Relaxed structures from a DFT study of interstitial Li at the In core of the Lomer edge dislocation in InP (F-43m)

They can include metastable forms and reference structures, such as a clean host or a free molecule. Learned potentials proposed many of the starting structures, and made any amorphous part.

The defect in the dipole's cell (In280LiP280, charge +3), relaxed in r2SCAN:
561
Lattice="20.6708 -20.9767 -2.0937 20.6722 20.9767 2.0832 0 0 16.707" pbc="T T T"
In 20.69 -18.764 -0.005
P 22.844 -17.251 -0.007
P 18.722 -17.21 -0.005
In 21.26 -12.772 -0.006
In 25.395 -12.795 -0.009
In 17.212 -12.656 -0.004
In 13.134 -12.46 -0.003
P 23.345 -11.262 -0.008
P 27.552 -11.342 -0.008
P 19.28 -11.201 -0.006
P 11.023 -11.107 -0.002
P 15.234 -11.109 -0.001
In 8.938 -6.955 0.006
In 13.107 -6.954 0.005
In 17.201 -6.843 -0.002
In 21.213 -6.748 -0.005
In 25.365 -6.737 -0.007
In 29.586 -6.647 -0.008
In 33.803 -6.648 -0.009
P 11.022 -5.581 0.018
P 6.937 -5.446 0.013
P 15.107 -5.445 0.012
P 19.13 -5.234 -0.003
P 23.241 -5.229 -0.006
P 27.418 -5.176 -0.007
P 35.971 -5.176 -0.009
P 31.695 -5.06 -0.008
In 5.683 -0.851 0.004
In 16.362 -0.851 0.002
In 1.545 -0.771 0.001
In 20.501 -0.771 -0.004
In 24.699 -0.739 -0.006
In 28.975 -0.65 -0.008
In 34.415 -0.65 -0.009
In 38.69 -0.739 -0.01
In 9.658 -1.161 0.059
In 12.388 -1.161 0.06
P 20.226 -20.209 2.083
In 23.115 -15.777 2.082
In 19 -15.747 2.083
P 25.272 -14.302 2.081
P 21.105 -14.246 2.082
P 17.117 -14.085 2.084
In 19.301 -9.759 2.083
In 23.369 -9.762 2.082
In 27.551 -9.79 2.081
In 11.023 -9.712 2.088
In 15.227 -9.712 2.087
P 8.919 -8.345 2.093
P 13.125 -8.344 2.092
P 17.271 -8.258 2.085
P 25.453 -8.256 2.081
P 21.316 -8.223 2.083
P 29.622 -8.203 2.081
In 11.022 -4.156 2.089
In 7.046 -4.022 2.097
In 14.999 -4.021 2.096
In 18.919 -3.775 2.086
In 23.03 -3.745 2.083
In 27.27 -3.664 2.081
In 36.12 -3.664 2.079
In 31.695 -3.51 2.08
P 9.078 -2.596 2.081
P 12.966 -2.596 2.082
P 5.248 -2.285 2.088
P 16.799 -2.285 2.085
P 20.89 -2.224 2.083
P 25.053 -2.209 2.082
P 38.337 -2.209 2.078
P 29.368 -2.118 2.081
P 34.022 -2.118 2.079
In 8.42 2.036 2.063
In 13.626 2.036 2.063
In 4.181 2.188 2.086
In 17.866 2.187 2.083
In 22.027 2.213 2.083
In 26.111 2.246 2.082
In 37.279 2.247 2.078
In 29.921 2.754 2.08
In 33.471 2.755 2.08
P 11.024 3.193 2.113
P 6.421 3.639 2.085
P 15.625 3.638 2.083
P 19.873 3.725 2.083
P 23.996 3.766 2.082
P 27.814 4.068 2.081
P 35.576 4.069 2.079
P 31.695 4.469 2.08
In 8.944 8.034 2.085
In 13.103 8.033 2.084
In 17.322 8.181 2.082
In 21.458 8.204 2.082
In 25.506 8.32 2.082
In 29.584 8.516 2.081
P 11.023 9.616 2.085
P 15.165 9.634 2.084
P 19.372 9.714 2.083
P 23.438 9.775 2.081
P 27.483 9.867 2.084
In 25.516 14.133 2.084
In 17.354 14.239 2.084
In 21.505 14.228 2.084
P 19.477 15.748 2.084
P 23.588 15.742 2.085
In 20.69 -18.764 4.171
P 22.844 -17.251 4.171
P 18.722 -17.21 4.171
In 21.261 -12.772 4.171
In 25.396 -12.795 4.172
In 17.213 -12.657 4.173
In 13.134 -12.461 4.173
P 23.346 -11.262 4.171
P 27.552 -11.343 4.17
P 19.281 -11.202 4.172
P 11.023 -11.11 4.174
P 15.235 -11.11 4.173
In 8.945 -6.938 4.174
In 13.099 -6.936 4.173
In 17.198 -6.84 4.173
In 21.213 -6.748 4.171
In 25.365 -6.737 4.17
In 29.586 -6.647 4.169
In 33.803 -6.647 4.168
P 11.021 -5.556 4.174
P 6.934 -5.444 4.175
P 15.11 -5.443 4.173
P 19.131 -5.235 4.172
P 23.242 -5.229 4.171
P 27.418 -5.176 4.169
P 35.971 -5.176 4.168
P 31.695 -5.06 4.169
In 9.624 -1.272 4.174
In 12.417 -1.269 4.173
In 5.696 -0.853 4.175
In 16.349 -0.852 4.172
In 1.552 -0.772 4.176
In 20.494 -0.772 4.171
In 24.697 -0.739 4.17
In 28.974 -0.65 4.169
In 34.416 -0.65 4.168
In 38.693 -0.739 4.167
P 7.955 0.629 4.175
P 14.092 0.627 4.172
P 3.748 0.741 4.176
P 18.298 0.741 4.172
P 22.492 0.767 4.171
P 26.706 0.826 4.17
P 36.684 0.827 4.167
P 30.579 1.374 4.169
P 32.812 1.375 4.168
Li 11.003 1.468 4.173
In 11.024 4.872 4.174
In 6.646 5.131 4.175
In 15.401 5.131 4.173
In 19.602 5.199 4.171
In 23.718 5.229 4.171
In 27.699 5.499 4.169
In 35.691 5.5 4.168
In 31.695 5.819 4.168
P 8.913 6.461 4.174
P 13.134 6.461 4.174
P 17.445 6.674 4.173
P 21.613 6.73 4.171
P 25.601 6.89 4.17
P 29.59 7.129 4.169
P 33.8 7.13 4.168
In 11.024 11.183 4.174
In 15.167 11.187 4.173
In 19.349 11.214 4.172
In 23.417 11.217 4.17
In 27.49 11.264 4.172
P 17.265 12.72 4.173
P 25.447 12.718 4.171
P 13.096 12.774 4.173
P 21.402 12.753 4.171
In 19.688 17.232 4.172
In 23.799 17.201 4.173
P 21.829 18.753 4.171
P 11.023 3.193 6.234
P 20.221 -20.207 6.26
In 23.117 -15.776 6.259
In 19.001 -15.747 6.26
P 25.277 -14.307 6.261
P 21.106 -14.246 6.26
P 17.118 -14.085 6.261
In 19.301 -9.759 6.261
In 23.368 -9.761 6.26
In 27.552 -9.79 6.259
In 11.023 -9.712 6.26
In 15.227 -9.712 6.258
P 8.919 -8.345 6.256
P 13.126 -8.344 6.254
P 17.271 -8.258 6.26
P 25.453 -8.257 6.259
P 21.316 -8.223 6.26
P 29.622 -8.203 6.258
In 11.022 -4.156 6.258
In 7.047 -4.022 6.252
In 14.999 -4.021 6.25
In 18.919 -3.775 6.257
In 23.031 -3.745 6.259
In 27.27 -3.664 6.258
In 36.12 -3.664 6.256
In 31.695 -3.51 6.257
P 9.078 -2.596 6.267
P 12.966 -2.596 6.265
P 5.247 -2.285 6.262
P 16.799 -2.285 6.259
P 20.89 -2.224 6.26
P 25.053 -2.209 6.259
P 38.336 -2.209 6.255
P 29.368 -2.118 6.258
P 34.022 -2.118 6.256
In 8.423 2.039 6.286
In 13.629 2.035 6.283
In 4.181 2.188 6.265
In 17.866 2.187 6.261
In 22.027 2.213 6.259
In 26.111 2.246 6.259
In 37.279 2.247 6.255
In 29.92 2.754 6.257
In 33.471 2.755 6.257
P 6.421 3.639 6.265
P 15.625 3.639 6.263
P 19.873 3.726 6.26
P 23.995 3.766 6.259
P 27.814 4.068 6.257
P 35.576 4.069 6.256
P 31.695 4.469 6.257
In 8.944 8.033 6.263
In 13.103 8.034 6.263
In 17.322 8.181 6.263
In 21.457 8.203 6.26
In 25.505 8.319 6.258
In 29.584 8.515 6.258
P 11.023 9.616 6.262
P 15.165 9.634 6.262
P 19.372 9.714 6.262
P 23.437 9.774 6.259
P 27.483 9.865 6.258
In 25.519 14.136 6.258
In 17.353 14.239 6.261
In 21.505 14.228 6.26
P 19.476 15.748 6.26
P 23.586 15.741 6.259
In 20.697 -18.762 8.346
P 22.856 -17.253 8.347
P 18.726 -17.21 8.348
In 21.261 -12.772 8.349
In 25.396 -12.796 8.349
In 17.213 -12.656 8.349
In 13.134 -12.46 8.349
P 23.346 -11.262 8.348
P 27.556 -11.348 8.345
P 11.023 -11.107 8.349
P 15.234 -11.109 8.347
In 8.938 -6.955 8.343
In 13.107 -6.954 8.342
In 17.201 -6.843 8.347
In 21.213 -6.748 8.347
In 25.366 -6.738 8.347
In 29.586 -6.648 8.346
In 33.803 -6.648 8.345
P 11.022 -5.581 8.33
P 6.937 -5.446 8.336
P 15.108 -5.445 8.334
P 19.13 -5.234 8.346
P 23.242 -5.229 8.347
P 27.418 -5.176 8.346
P 35.971 -5.176 8.345
P 31.695 -5.06 8.345
In 9.658 -1.16 8.289
In 12.387 -1.162 8.287
In 5.683 -0.851 8.346
In 16.362 -0.851 8.343
In 20.501 -0.771 8.347
In 24.699 -0.739 8.347
In 28.975 -0.65 8.346
In 38.69 -0.739 8.343
In 34.415 -0.65 8.345
P 18.309 0.741 8.35
P 22.496 0.769 8.348
P 26.707 0.827 8.348
P 36.683 0.827 8.344
P 30.579 1.374 8.346
P 32.812 1.375 8.345
In 19.6 5.2 8.349
In 23.717 5.229 8.348
In 27.698 5.499 8.346
In 35.692 5.5 8.345
In 31.695 5.819 8.345
P 8.921 6.447 8.344
P 13.125 6.447 8.343
P 21.612 6.73 8.349
P 25.6 6.89 8.347
P 29.59 7.129 8.346
P 33.8 7.129 8.345
In 19.35 11.215 8.35
In 23.417 11.217 8.348
In 27.49 11.264 8.344
P 17.265 12.72 8.35
P 25.447 12.718 8.345
P 21.402 12.753 8.348
In 19.688 17.232 8.348
In 23.799 17.202 8.345
P 21.828 18.753 8.347
P 19.281 -11.201 8.35
In 1.545 -0.771 8.351
P 7.904 0.618 8.36
P 14.141 0.617 8.359
P 3.736 0.741 8.354
In 11.023 4.832 8.352
In 6.65 5.123 8.361
In 15.396 5.123 8.36
P 17.44 6.669 8.353
In 11.024 11.182 8.351
In 15.166 11.186 8.351
P 13.096 12.774 8.35
P 9.114 -2.641 10.336
P 12.931 -2.642 10.336
P 20.22 -20.204 10.436
In 23.121 -15.777 10.436
In 19.002 -15.746 10.437
P 25.281 -14.31 10.435
P 21.108 -14.248 10.437
P 17.118 -14.085 10.438
In 19.299 -9.757 10.438
In 23.368 -9.76 10.435
In 27.554 -9.795 10.434
In 11.023 -9.714 10.438
In 15.23 -9.716 10.435
P 8.918 -8.347 10.433
P 13.127 -8.346 10.432
P 17.268 -8.254 10.438
P 25.455 -8.259 10.435
P 21.315 -8.222 10.436
P 29.623 -8.205 10.434
In 11.023 -4.249 10.442
In 7.023 -4.049 10.423
In 15.023 -4.049 10.422
In 18.921 -3.779 10.435
In 23.031 -3.746 10.435
In 27.27 -3.664 10.435
In 36.12 -3.665 10.433
In 31.695 -3.51 10.434
P 5.251 -2.286 10.438
P 16.794 -2.286 10.435
P 20.889 -2.225 10.435
P 25.052 -2.209 10.436
P 38.337 -2.209 10.432
P 29.368 -2.118 10.434
P 34.022 -2.117 10.433
In 8.522 2.038 10.41
In 13.523 2.038 10.409
In 4.205 2.197 10.43
In 17.841 2.197 10.426
In 22.02 2.214 10.435
In 26.109 2.247 10.435
In 37.281 2.247 10.432
In 29.92 2.755 10.434
In 33.471 2.755 10.434
P 11.023 3.223 10.432
P 6.469 3.613 10.446
P 15.577 3.612 10.444
P 19.86 3.724 10.436
P 23.991 3.766 10.436
P 27.813 4.068 10.435
P 35.578 4.069 10.433
P 31.695 4.469 10.434
In 8.949 8.024 10.438
In 13.098 8.024 10.437
In 17.321 8.18 10.44
In 21.456 8.204 10.438
In 25.505 8.32 10.434
In 29.584 8.516 10.434
P 11.023 9.612 10.437
P 15.161 9.629 10.437
P 19.371 9.714 10.438
P 23.437 9.775 10.437
P 27.483 9.867 10.432
In 25.516 14.133 10.433
In 17.353 14.238 10.438
In 21.506 14.229 10.436
P 19.476 15.748 10.437
P 23.588 15.743 10.434
In 20.697 -18.762 12.527
P 22.856 -17.253 12.525
P 18.726 -17.21 12.525
In 21.261 -12.772 12.524
In 25.396 -12.796 12.521
In 17.212 -12.656 12.526
In 13.134 -12.46 12.527
P 23.346 -11.262 12.523
P 27.556 -11.348 12.524
P 19.28 -11.201 12.525
P 11.023 -11.107 12.527
P 15.234 -11.107 12.526
In 8.922 -6.971 12.528
In 13.123 -6.971 12.527
In 17.199 -6.839 12.526
In 21.213 -6.749 12.525
In 25.365 -6.738 12.523
In 29.586 -6.648 12.522
In 33.803 -6.649 12.521
P 11.022 -5.611 12.527
P 6.943 -5.434 12.528
P 15.103 -5.434 12.527
P 19.13 -5.234 12.525
P 23.241 -5.229 12.524
P 27.418 -5.176 12.523
P 35.971 -5.177 12.521
P 31.695 -5.061 12.522
In 9.087 -1.529 12.528
In 12.958 -1.528 12.527
In 1.535 -0.775 12.53
In 5.625 -0.841 12.529
In 16.422 -0.841 12.526
In 20.511 -0.775 12.525
In 24.7 -0.739 12.524
In 28.975 -0.65 12.523
In 38.689 -0.738 12.52
In 34.415 -0.65 12.521
P 7.941 0.653 12.528
P 14.105 0.653 12.527
P 3.717 0.769 12.529
P 18.329 0.769 12.525
P 22.497 0.773 12.525
P 26.707 0.827 12.524
P 36.683 0.828 12.52
P 30.579 1.375 12.522
P 32.811 1.376 12.522
In 11.023 4.838 12.527
In 6.657 5.122 12.528
In 15.389 5.121 12.527
In 19.597 5.199 12.525
In 23.716 5.23 12.524
In 27.698 5.5 12.523
In 35.692 5.501 12.521
In 31.695 5.819 12.522
P 8.922 6.452 12.528
P 13.124 6.452 12.527
P 17.436 6.666 12.526
P 21.609 6.728 12.525
P 25.6 6.891 12.523
P 29.59 7.13 12.522
P 33.8 7.13 12.521
In 11.024 11.178 12.527
In 15.164 11.182 12.526
In 19.35 11.216 12.525
In 23.419 11.219 12.524
In 27.487 11.26 12.521
P 17.263 12.717 12.526
P 25.45 12.722 12.524
P 13.095 12.772 12.527
P 21.403 12.754 12.524
In 19.688 17.23 12.525
In 23.797 17.197 12.523
P 21.83 18.752 12.523
P 20.221 -20.207 14.613
In 23.117 -15.776 14.612
In 19 -15.746 14.613
P 25.277 -14.307 14.609
P 21.105 -14.246 14.612
P 17.117 -14.084 14.614
In 19.299 -9.757 14.613
In 23.368 -9.761 14.611
In 27.551 -9.79 14.61
In 11.023 -9.714 14.616
In 15.23 -9.716 14.617
P 8.918 -8.347 14.623
P 13.127 -8.346 14.622
P 17.268 -8.254 14.614
P 25.453 -8.257 14.611
P 21.315 -8.222 14.613
P 29.622 -8.203 14.611
In 11.023 -4.249 14.612
In 7.023 -4.05 14.633
In 15.022 -4.049 14.632
In 18.921 -3.779 14.615
In 23.031 -3.747 14.613
In 27.27 -3.665 14.611
In 36.12 -3.665 14.609
In 31.695 -3.511 14.61
P 5.251 -2.286 14.619
P 16.794 -2.286 14.617
P 20.888 -2.225 14.615
P 25.052 -2.209 14.612
P 38.337 -2.209 14.608
P 29.368 -2.118 14.611
P 34.022 -2.118 14.609
In 8.522 2.038 14.646
In 13.523 2.038 14.645
In 4.205 2.197 14.629
In 17.841 2.197 14.625
In 22.02 2.214 14.615
In 26.109 2.247 14.613
In 37.281 2.248 14.609
In 29.92 2.755 14.611
In 33.471 2.755 14.61
P 11.023 3.223 14.622
P 6.469 3.613 14.611
P 15.577 3.612 14.609
P 19.861 3.724 14.614
P 23.991 3.766 14.613
P 27.813 4.068 14.611
P 35.578 4.069 14.61
P 31.695 4.469 14.611
In 8.949 8.024 14.618
In 13.098 8.024 14.617
In 17.321 8.18 14.612
In 21.457 8.204 14.613
In 25.506 8.32 14.612
In 29.584 8.516 14.611
P 11.023 9.612 14.617
P 15.162 9.629 14.616
P 19.372 9.714 14.613
P 23.438 9.775 14.612
P 27.484 9.868 14.612
In 25.52 14.138 14.612
In 17.353 14.238 14.614
In 21.505 14.227 14.613
P 19.477 15.747 14.613
P 23.588 15.743 14.612
P 9.114 -2.642 14.719
P 12.931 -2.641 14.718
P 7.904 0.618 16.696
P 14.141 0.618 16.695
P 3.736 0.741 16.705
P 18.309 0.741 16.701
P 22.496 0.769 16.701
P 26.707 0.826 16.7
P 36.683 0.827 16.697
P 30.579 1.374 16.699
P 32.812 1.375 16.698
In 11.023 4.833 16.702
In 6.65 5.123 16.695
In 15.396 5.122 16.693
In 19.601 5.2 16.702
In 23.717 5.23 16.701
In 27.699 5.5 16.7
In 35.691 5.501 16.698
In 31.695 5.819 16.699
P 8.921 6.447 16.712
P 13.125 6.447 16.711
P 17.44 6.669 16.7
P 21.612 6.73 16.701
P 25.601 6.891 16.7
P 29.59 7.13 16.7
P 33.8 7.131 16.698
In 11.024 11.182 16.704
In 15.167 11.186 16.702
In 19.35 11.215 16.701
In 23.419 11.219 16.7
In 27.488 11.26 16.703
P 17.265 12.72 16.702
P 25.45 12.722 16.699
P 13.096 12.773 16.703
P 21.403 12.754 16.702
In 19.688 17.23 16.702
In 23.797 17.197 16.703
P 21.829 18.752 16.703
